Relaxed crystal structures

Mg2Ni3O8 (C2/m), relaxed in HSEsol:
{"group": "C2/m", "cell": {"a": 9.871, "b": 5.514, "c": 4.684, "beta": 107.97}, "sites": [["Mg", "4i", 0.2807, 0, 0.856], ["Ni", "2a", 0, 0, 0], ["Ni", "4h", 0, 0.2541, 0.5], ["O", "4i", 0.1016, 0, 0.4002], ["O", "4i", 0.3936, 0, 0.565], ["O", "8j", 0.1109, 0.2255, 0.8899]]}
